Relaxed structures from a DFT study of the reaction O-Hf(OMe)3* + H2O + H2O → O-Hf(OH)(OMe)2* + MeOH + H2O (co-reactant's ligand exchange; following O-H* + Hf(OMe)4 → O-Hf(OMe)3* + MeOH; the grafted Hf is bonded to one O and one OH of the surface) on α-cristobalite SiO2(101) with 4.9 single silanols per nm²

They can include metastable forms and reference structures, such as a clean host or a free molecule. Learned potentials proposed many of the starting structures, and made any amorphous part.

A slab (C2H22HfO67Si32), relaxed in r2SCAN+rVV10 with the first 40 atoms held:
124
Lattice="12.8567 0 0 -2.0524 12.6918 0 0 0 27.5" pbc="T T F"
H 7.08 2.814 6
H 3.353 5.987 6
H -0.375 9.16 6
H 8.755 12.333 6
H 1.73 0.184 6.474
H 10.859 3.357 6.474
H 7.132 6.53 6.474
H 3.405 9.703 6.474
O 5.86 1.102 7.332
O 2.133 4.275 7.332
O 11.262 7.448 7.332
O 7.535 10.621 7.332
Si 6.589 2.542 7.355
Si 2.862 5.715 7.355
Si -0.866 8.888 7.355
Si 8.264 12.061 7.355
Si 2.254 0.295 7.843
O 9.267 0.518 7.773
Si 11.383 3.467 7.843
O 5.539 3.691 7.773
Si 7.656 6.64 7.843
O 1.812 6.864 7.773
Si 3.929 9.813 7.843
O 10.941 10.037 7.773
O 0 2.816 7.898
O 9.129 5.989 7.898
O 5.402 9.162 7.898
O 1.675 12.335 7.898
Si 5.232 0.017 8.345
O 2.383 1.84 8.29
Si 1.505 3.19 8.345
O 11.512 5.013 8.29
Si 10.634 6.363 8.345
O 7.785 8.186 8.29
Si 6.907 9.536 8.345
O 4.058 11.358 8.29
O 7.806 2.577 8.414
O 4.078 5.75 8.414
O 0.351 8.923 8.414
O 9.481 12.096 8.414
Si 9.108 1.721 8.848
Si 1.647 8.063 8.848
Si 10.78 11.238 8.849
O 10.408 2.677 8.865
Si 5.378 4.893 8.853
O 6.681 5.847 8.863
O 2.951 9.019 8.865
O -0.774 12.193 8.864
O 5.247 0.655 9.829
O 1.547 3.834 9.822
O 10.638 7.003 9.827
O 6.934 10.157 9.835
O 8.94 1.138 10.348
O 1.43 7.464 10.331
O 10.576 10.662 10.341
O 5.189 4.328 10.354
O 0.108 2.159 11.225
Si 4.588 0.41 11.279
Si 0.886 3.579 11.266
O 9.207 5.362 11.284
Si 10 6.775 11.289
O 5.48 8.508 11.285
Si 6.298 9.9 11.29
O 1.773 11.677 11.262
O -0.141 4.776 11.604
O 8.995 7.986 11.649
O 5.289 11.125 11.633
O 3.592 1.616 11.656
Si 9.454 1.372 11.867
Si 5.684 4.532 11.884
Si 1.944 7.656 11.852
Si -1.754 10.864 11.859
O 3.412 7.018 12.04
O -0.294 10.205 12.04
O 10.915 0.747 12.125
O 7.148 3.887 12.1
O 9.55 2.934 12.235
O 2.091 9.221 12.221
O -1.602 12.43 12.229
O 5.81 6.091 12.282
O 5.784 0.423 12.383
Si 12.47 1.11 12.362
O 2.035 3.588 12.403
Si 8.683 4.292 12.386
O 11.184 6.775 12.389
Si 4.931 7.444 12.39
O 7.449 9.934 12.421
Si 1.24 10.593 12.354
Si 5.08 12.306 12.7
O 8.398 0.592 12.829
Si 3.366 2.756 12.797
O 4.643 3.749 12.843
Si -0.366 5.9 12.752
O 0.913 6.891 12.836
Si 8.803 9.115 12.803
O 10.056 10.13 12.841
O -0.159 1.779 13.831
O 1.475 11.201 13.82
O 8.814 4.9 13.882
O 5.147 8.051 13.87
H 0.741 1.725 14.181
O 3.049 2.103 14.24
H 9.701 5.094 14.208
O -0.695 5.182 14.174
O 4.77 11.611 14.184
H -0.371 4.284 14.3
O 8.675 8.48 14.282
H 4.527 8.657 14.331
H 7.944 7.876 14.439
H 5.282 10.824 14.418
H 6.174 2.212 14.59
H 3.74 1.565 14.689
Hf 2.713 11.414 15.312
O 5.075 0.668 15.416
C 6.079 1.657 15.528
O 3.738 9.695 15.537
H 7.048 1.208 15.762
H 2.898 7.851 15.986
H 5.819 2.363 16.321
C 3.488 8.638 16.464
H 4.439 8.209 16.788
O 1.655 11.164 16.898
H 2.94 9.007 17.331
H 1.166 11.621 17.577

A slab (C2H22HfO67Si32), relaxed in r2SCAN+rVV10 with the first 40 atoms held:
124
Lattice="12.8567 0 0 -2.0524 12.6918 0 0 0 27.5" pbc="T T F"
H 7.08 2.814 6
H 3.353 5.987 6
H -0.375 9.16 6
H 8.755 12.333 6
H 1.73 0.184 6.474
H 10.859 3.357 6.474
H 7.132 6.53 6.474
H 3.405 9.703 6.474
O 5.86 1.102 7.332
O 2.133 4.275 7.332
O 11.262 7.448 7.332
O 7.535 10.621 7.332
Si 6.589 2.542 7.355
Si 2.862 5.715 7.355
Si -0.866 8.888 7.355
Si 8.264 12.061 7.355
Si 2.254 0.294 7.843
O 9.266 0.518 7.774
Si 11.383 3.467 7.843
O 5.539 3.691 7.774
Si 7.656 6.64 7.843
O 1.812 6.864 7.774
Si 3.929 9.813 7.843
O 10.942 10.037 7.774
O 0 2.816 7.898
O 9.129 5.989 7.898
O 5.402 9.162 7.898
O 1.675 12.335 7.898
Si 5.232 0.017 8.345
O 2.383 1.84 8.29
Si 1.505 3.19 8.345
O 11.512 5.013 8.29
Si 10.634 6.363 8.345
O 7.785 8.186 8.29
Si 6.907 9.536 8.345
O 4.058 11.358 8.29
O 7.806 2.577 8.414
O 4.078 5.75 8.414
O 0.351 8.923 8.414
O 9.48 12.096 8.414
Si 9.108 1.72 8.849
Si 1.649 8.063 8.849
Si 10.78 11.238 8.85
O 10.408 2.677 8.864
Si 5.377 4.893 8.853
O 6.68 5.848 8.863
O 2.952 9.02 8.865
O -0.774 12.193 8.863
O 5.246 0.665 9.824
O 1.543 3.836 9.821
O 10.636 7.006 9.826
O 6.926 10.155 9.836
O 8.944 1.135 10.349
O 1.442 7.461 10.331
O 10.581 10.661 10.342
O 5.186 4.321 10.351
O 0.096 2.176 11.233
Si 4.583 0.427 11.273
Si 0.88 3.593 11.267
O 9.193 5.383 11.294
Si 9.993 6.791 11.29
O 5.471 8.529 11.317
Si 6.293 9.918 11.295
O 1.771 11.693 11.251
O 3.582 1.63 11.645
O -0.139 4.798 11.601
O 8.996 8.01 11.644
O 5.289 11.151 11.627
Si 9.454 1.382 11.866
Si 5.683 4.531 11.879
Si 1.949 7.666 11.854
Si -1.75 10.873 11.859
O -0.289 10.22 12.049
O 10.912 0.754 12.137
O 7.146 3.885 12.098
O 3.413 7.028 12.067
O 9.555 2.948 12.217
O 2.097 9.236 12.201
O -1.604 12.441 12.216
O 5.813 6.093 12.262
Si 1.25 10.606 12.345
O 5.777 0.45 12.378
Si 12.468 1.119 12.366
O 2.031 3.602 12.402
Si 8.678 4.298 12.386
O 11.178 6.791 12.387
Si 4.938 7.443 12.409
O 7.452 9.962 12.418
Si -0.369 5.92 12.75
Si 5.072 12.331 12.695
O 8.392 0.614 12.83
Si 3.359 2.764 12.792
O 4.638 3.756 12.841
O 0.907 6.913 12.835
Si 8.8 9.136 12.801
O 10.062 10.141 12.846
O -0.151 1.776 13.838
O 1.509 11.213 13.808
O 8.807 4.888 13.889
O 5.182 8.009 13.901
H 0.755 1.734 14.175
O 3.035 2.108 14.232
H 9.691 5.103 14.21
O -0.702 5.204 14.172
O 4.75 11.641 14.176
H -0.355 4.318 14.315
O 8.657 8.497 14.278
H 7.874 7.964 14.445
H 4.58 8.601 14.399
H 5.273 10.87 14.437
H 3.718 1.578 14.701
H 5.992 2.358 14.713
Hf 2.708 11.427 15.33
O 5.045 0.683 15.47
H 7.048 1.224 15.574
C 6.051 1.673 15.565
O 3.83 9.746 15.563
H 3.584 9.142 16.268
H 5.919 2.252 16.483
O 1.581 11.133 16.826
H -0.332 10.799 17.476
C 0.639 11.125 17.857
H 0.531 12.126 18.284
H 0.951 10.438 18.649

A slab (C2H22HfO67Si32), relaxed in r2SCAN+rVV10 with the first 40 atoms held:
124
Lattice="12.8567 0 0 -2.0524 12.6918 0 0 0 27.5" pbc="T T F"
H 7.08 2.814 6
H 3.353 5.987 6
H -0.375 9.16 6
H 8.755 12.333 6
H 1.73 0.184 6.474
H 10.859 3.357 6.474
H 7.132 6.53 6.474
H 3.405 9.703 6.474
O 5.86 1.102 7.332
O 2.133 4.275 7.332
O 11.262 7.448 7.332
O 7.535 10.621 7.332
Si 6.589 2.542 7.355
Si 2.862 5.715 7.355
Si -0.866 8.888 7.355
Si 8.264 12.061 7.355
Si 2.254 0.295 7.843
O 9.267 0.518 7.773
Si 11.383 3.467 7.843
O 5.539 3.691 7.773
Si 7.656 6.64 7.843
O 1.812 6.864 7.773
Si 3.929 9.813 7.843
O 10.941 10.037 7.773
O 0 2.816 7.898
O 9.129 5.989 7.898
O 5.402 9.162 7.898
O 1.675 12.335 7.898
Si 5.232 0.017 8.345
O 2.383 1.84 8.29
Si 1.505 3.19 8.345
O 11.512 5.013 8.29
Si 10.634 6.363 8.345
O 7.785 8.186 8.29
Si 6.907 9.536 8.345
O 4.058 11.358 8.29
O 7.806 2.577 8.414
O 4.078 5.75 8.414
O 0.351 8.923 8.414
O 9.481 12.096 8.414
Si 9.108 1.721 8.848
Si 1.648 8.063 8.849
Si 10.78 11.238 8.85
O 10.407 2.677 8.863
Si 5.377 4.893 8.853
O 6.68 5.848 8.863
O 2.951 9.02 8.864
O -0.774 12.193 8.863
O 5.245 0.665 9.825
O 1.543 3.836 9.821
O 10.637 7.004 9.826
O 6.925 10.155 9.836
O 8.944 1.135 10.348
O 1.442 7.459 10.331
O 10.58 10.663 10.343
O 5.186 4.321 10.351
O 0.1 2.17 11.23
O 1.77 11.689 11.249
Si 4.581 0.423 11.272
Si 0.881 3.589 11.266
O 9.193 5.381 11.29
Si 9.993 6.788 11.288
O 5.471 8.525 11.314
Si 6.291 9.915 11.295
O 3.58 1.626 11.648
O -0.143 4.791 11.601
O 8.996 8.009 11.639
O 5.287 11.147 11.63
Si 9.454 1.382 11.866
Si 5.682 4.529 11.879
Si 1.948 7.662 11.854
Si -1.752 10.871 11.862
O 10.911 0.755 12.137
O 7.145 3.883 12.096
O 3.413 7.026 12.068
O -0.29 10.219 12.05
O 9.554 2.948 12.218
O 2.094 9.232 12.203
O -1.606 12.438 12.225
O 5.812 6.091 12.264
Si 1.249 10.604 12.345
O 5.775 0.445 12.378
Si 12.467 1.119 12.367
O 2.031 3.601 12.401
Si 8.678 4.298 12.384
O 11.176 6.787 12.389
Si 4.938 7.442 12.409
O 7.451 9.958 12.418
Si -0.371 5.914 12.75
Si 5.071 12.329 12.697
O 8.39 0.614 12.828
Si 3.359 2.763 12.793
O 4.639 3.752 12.841
O 0.905 6.907 12.834
Si 8.798 9.131 12.799
O 10.061 10.136 12.847
O -0.155 1.784 13.836
O 1.509 11.212 13.806
O 8.805 4.891 13.886
O 5.184 8.012 13.899
H 0.751 1.744 14.174
O 3.032 2.109 14.234
H 9.688 5.112 14.206
O -0.7 5.197 14.172
O 4.752 11.644 14.179
H -0.374 4.3 14.301
O 8.653 8.486 14.272
H 7.866 7.957 14.437
H 4.582 8.604 14.398
H 5.274 10.872 14.44
H 6.16 2.173 14.573
H 3.715 1.577 14.701
Hf 2.706 11.426 15.329
O 5.04 0.682 15.47
C 6.05 1.67 15.539
O 3.829 9.743 15.556
H 7.015 1.231 15.809
H 5.785 2.419 16.289
H 3.576 9.135 16.256
O 1.573 11.125 16.819
H -0.344 10.694 17.395
C 0.598 11.054 17.816
H 0.432 12.04 18.258
H 0.911 10.366 18.607
